Relaxed point defects in Ba2MgBiO6 (Fm-3m)

Each is one defect in a periodic cell, named by the atoms that it adds and removes. Nearby atoms may have rearranged, and its site needn't be the most stable one. Unless it was free, the lattice is the bulk crystal's, which may come from another functional.

One O vacancy (Ba12Bi6Mg6O35, net moment 3.8 μB), relaxed in r2SCAN:
59
Lattice="8.3443 4.1722 -4.1722 4.1722 -8.3443 -4.1722 -8.3443 4.1722 -4.1722" pbc="T T T"
O 5.16 0.006 -10.493
O 0.788 -0.006 -10.436
Ba 2.84 2.115 -10.405
O -3.177 -2.134 -8.351
O 0.663 -2.142 -8.357
O 4.973 -2.076 -8.354
O 9.125 -2.079 -8.364
Bi 0.787 -0.025 -8.356
O 2.881 -0.048 -8.394
Mg 4.975 0.005 -8.35
O 0.805 2.082 -8.354
O 2.868 4.124 -8.364
O 0.988 6.32 -8.351
O 7.04 0.02 -8.296
O -1.296 0.06 -8.336
O 4.969 2.097 -8.347
O -1.291 4.222 -8.296
Mg 0.803 4.178 -8.349
O 0.654 -4.172 -6.325
O 4.976 -4.168 -6.258
Ba 2.911 -2.061 -6.253
O -3.386 0.015 -6.264
O 0.797 -0.008 -6.271
O 4.977 0.01 -6.254
O 9.141 0.003 -6.27
Ba -1.261 2.081 -6.283
Ba 2.88 2.075 -6.28
Ba 7.012 2.06 -6.287
O 0.8 4.182 -6.268
O 4.952 4.191 -6.266
Ba 7.052 -2.064 -6.247
Ba -1.306 -1.996 -6.182
O -3.509 4.185 -6.202
Ba -1.294 6.249 -6.249
Ba 2.869 6.191 -6.191
Bi 0.778 -4.17 -4.206
O 2.874 -4.203 -4.23
Mg 4.981 -4.167 -4.184
O 0.786 -2.08 -4.187
O 4.969 -2.074 -4.164
Bi -3.395 0.034 -4.174
Mg 0.809 0.012 -4.177
O 2.877 -0.008 -4.232
O 0.804 2.086 -4.177
O 4.96 2.092 -4.166
O -3.518 2.153 -4.172
Bi -7.685 4.18 -4.18
Mg -3.185 4.177 -4.177
O -1.253 4.175 -4.175
Bi 0.81 4.176 -4.176
O 2.894 4.176 -4.176
Mg 4.957 4.18 -4.18
O 7.002 4.182 -4.182
Bi 4.959 0.012 -4.147
O -1.298 0.058 -4.141
Ba 2.866 -2.163 -2.176
Ba 2.873 2.166 -2.166
Ba -1.302 2.108 -2.108
O 0.995 0.007 -2.038
